Relaxed structures from a DFT study of gaseous Ru(Me-amd)2(CO); name: carbonylbis(N,N'-dimethylacetamidinato)ruthenium

They can include metastable forms and fragments. An ion may have rearranged or come apart. Learned potentials proposed many of the starting structures.

The neutral form of Ru(Me-amd)2(CO) (9 C, 18 H, 4 N, 1 O and 1 Ru atoms, singlet), relaxed in ωB97X-D3(BJ):
33
pbc="F F F"
Ru -0.078 0.017 -0.07
C -2.167 -1.966 1.562
N -1.398 -0.77 1.36
C -1.443 0.347 2.063
C -2.278 0.613 3.286
N -0.637 1.251 1.511
C -0.601 2.641 1.884
H -1.527 -2.854 1.429
H -2.988 -2.042 0.826
H -2.61 -2.027 2.57
H -2.781 -0.29 3.65
H -3.044 1.37 3.052
H -1.65 1.019 4.094
H 0.287 3.111 1.438
H -0.535 2.786 2.978
H -1.486 3.201 1.523
C 2.25 1.887 -1.505
N 1.59 0.662 -1.135
C 1.771 -0.503 -1.753
C 2.839 -0.74 -2.786
N 0.868 -1.369 -1.33
C 0.661 -2.715 -1.787
H 1.854 2.316 -2.446
H 3.342 1.761 -1.626
H 2.093 2.634 -0.713
H 2.897 -1.792 -3.088
H 2.629 -0.131 -3.679
H 3.819 -0.428 -2.396
H -0.22 -2.78 -2.451
H 0.472 -3.381 -0.929
H 1.528 -3.121 -2.335
C -1.319 0.487 -1.219
O -2.138 0.806 -1.979

The cation of Ru(Me-amd)2(CO) (9 C, 18 H, 4 N, 1 O and 1 Ru atoms, charge +1, doublet), relaxed in ωB97X-D3(BJ):
33
pbc="F F F"
Ru -0.14 0.042 -0.128
C -2.047 -2.039 1.56
N -1.452 -0.761 1.223
C -1.479 0.327 1.988
C -2.219 0.515 3.273
N -0.72 1.25 1.392
C -0.663 2.647 1.766
H -1.738 -2.783 0.815
H -3.148 -1.984 1.542
H -1.726 -2.395 2.553
H -2.745 -0.4 3.573
H -2.957 1.325 3.161
H -1.524 0.806 4.074
H 0.205 3.116 1.283
H -0.551 2.766 2.855
H -1.571 3.188 1.447
C 2.127 1.906 -1.551
N 1.46 0.671 -1.2
C 1.685 -0.514 -1.774
C 2.813 -0.824 -2.705
N 0.725 -1.339 -1.367
C 0.66 -2.758 -1.657
H 1.748 2.314 -2.504
H 3.215 1.762 -1.642
H 1.949 2.65 -0.763
H 2.802 -1.875 -3.015
H 2.737 -0.19 -3.603
H 3.777 -0.603 -2.222
H 0.476 -2.938 -2.728
H -0.174 -3.198 -1.096
H 1.585 -3.281 -1.364
C -1.221 0.994 -1.247
O -1.886 1.604 -1.94

The anion of Ru(Me-amd)2(CO) (9 C, 18 H, 4 N, 1 O and 1 Ru atoms, charge -1, doublet), relaxed in ωB97X-D3(BJ):
33
pbc="F F F"
Ru -0.946 0.206 -0.024
C -3.252 -0.224 2.24
N -2.056 0.38 1.712
C -1.001 0.678 2.477
C -0.98 0.478 3.975
N 0.034 1.098 1.777
C 1.335 1.246 2.377
H -3.947 -0.405 1.408
H -3.773 0.426 2.971
H -3.068 -1.202 2.73
H -1.988 0.543 4.406
H -0.334 1.223 4.463
H -0.575 -0.521 4.208
H 2.063 1.493 1.589
H 1.697 0.321 2.872
H 1.374 2.063 3.126
C 1.327 1.596 -1.257
N 0.648 0.311 -1.312
C 1.045 -0.48 -2.338
C 0.435 -1.868 -2.394
N 1.931 -0.07 -3.203
C 2.327 -0.976 -4.257
H 1.154 2.189 -2.175
H 2.424 1.474 -1.175
H 0.952 2.166 -0.394
H -0.316 -1.93 -3.198
H 1.211 -2.621 -2.603
H -0.057 -2.108 -1.445
H 2.86 -1.88 -3.891
H 3.022 -0.456 -4.939
H 1.481 -1.339 -4.879
C -2.11 -0.625 -1.102
O -2.918 -1.185 -1.746
